Relaxed structures from a DFT study of the reaction Al(C2H5)3* → Al(C2H5)2* + C2H5* on Al-terminated θ-CuAl2(001) precovered with 21.9 Cu per nm²

They can include metastable forms and reference structures, such as a clean host or a free molecule. Learned potentials proposed many of the starting structures, and made any amorphous part.

A slab (Al64Cu56), relaxed in rev-vdW-DF2 with the first 48 atoms held:
120
Lattice="12.0884 0 0 0 12.0884 0 0 0 27.5" pbc="T T F"
Al 3.979 0.957 6
Al 10.023 0.957 6
Al 0.957 2.065 6
Al 7.001 2.065 6
Al 5.088 3.979 6
Al 11.132 3.979 6
Al 2.065 5.088 6
Al 8.11 5.088 6
Al 3.979 7.001 6
Al 10.023 7.001 6
Al 0.957 8.11 6
Al 7.001 8.11 6
Al 5.088 10.023 6
Al 11.132 10.023 6
Al 2.065 11.132 6
Al 8.11 11.132 6
Cu 0 0 7.218
Cu 6.044 0 7.218
Cu 3.022 3.022 7.218
Cu 9.066 3.022 7.218
Cu 0 6.044 7.218
Cu 6.044 6.044 7.218
Cu 3.022 9.066 7.218
Cu 9.066 9.066 7.218
Al 2.065 0.957 8.435
Al 8.11 0.957 8.435
Al 5.088 2.065 8.435
Al 11.132 2.065 8.435
Al 0.957 3.979 8.435
Al 7.001 3.979 8.435
Al 3.979 5.088 8.435
Al 10.023 5.088 8.435
Al 2.065 7.001 8.435
Al 8.11 7.001 8.435
Al 5.088 8.11 8.435
Al 11.132 8.11 8.435
Al 0.957 10.023 8.435
Al 7.001 10.023 8.435
Al 3.979 11.132 8.435
Al 10.023 11.132 8.435
Cu 0 0 9.653
Cu 6.044 0 9.653
Cu 3.022 3.022 9.653
Cu 9.066 3.022 9.653
Cu 0 6.044 9.653
Cu 6.044 6.044 9.653
Cu 3.022 9.066 9.653
Cu 9.066 9.066 9.653
Al 8.13 5.081 10.633
Al 5.063 10.041 10.727
Al 11.183 9.988 10.699
Al 0.958 2.106 10.832
Al 5.115 3.941 10.838
Al 11.152 4.024 10.835
Al 2.039 5.056 10.818
Al 4.031 6.985 10.785
Al 6.98 8.094 10.794
Al 3.996 0.953 10.872
Al 10.053 1.001 10.857
Al 7.035 2.079 10.86
Al 10.079 7.058 10.878
Al 1.029 8.042 10.943
Al 2.109 11.117 10.876
Al 8.126 11.127 10.861
Cu 6.079 12.075 12.049
Cu 0.109 0.077 12.052
Cu 3.004 3.004 12.09
Cu 6.171 5.939 12.12
Cu 3.11 9.059 12.128
Cu 9.153 3.125 12.172
Cu 0.046 6.041 12.191
Cu 8.905 9.062 12.157
Cu 2.533 6.648 12.736
Cu 11.272 8.52 12.719
Cu 8.894 5.748 12.782
Cu 6.346 9.598 12.806
Al 10.208 11.12 12.993
Al 8.133 1.013 13.178
Al 2.065 0.948 13.298
Al 5.219 1.974 13.265
Al 1.012 10.161 13.327
Al 4.318 4.817 13.354
Al 4.124 11.016 13.357
Al 11.033 1.73 13.49
Al 7.158 3.999 13.572
Al 7.406 7.446 13.641
Al 1.413 4.447 13.675
Al 10.787 4.504 13.674
Al 4.708 7.685 13.664
Al 0.752 7.499 14.303
Al 8.203 10.062 14.4
Cu 6.314 11.725 14.43
Cu 3.159 2.868 14.518
Al 10.03 7.166 14.524
Cu 2.812 8.96 14.636
Cu 12.034 11.93 14.775
Cu 9.257 2.756 14.855
Cu 10.653 9.787 15.01
Cu 9.381 0.136 15.083
Cu 3.022 5.928 15.13
Cu 5.728 5.93 15.211
Cu 2.455 11.397 15.162
Cu 5.341 3.453 15.298
Cu 4.391 0.881 15.376
Cu 7.082 1.703 15.405
Cu 11.775 3.135 15.42
Cu 6.459 8.508 15.612
Cu 1.531 1.532 15.7
Cu 4.699 10.289 15.719
Cu 0.183 5.606 15.793
Cu 9.91 4.987 15.947
Cu 8.014 6.538 15.935
Cu 0.81 9.716 15.885
Cu 7.571 4.168 15.995
Cu 1.9 3.974 16.219
Cu 4.229 7.786 16.216
Cu 8.891 8.739 16.343
Cu 11.324 7.834 16.442
Cu 1.742 7.488 16.524
Cu 7.124 10.721 16.45
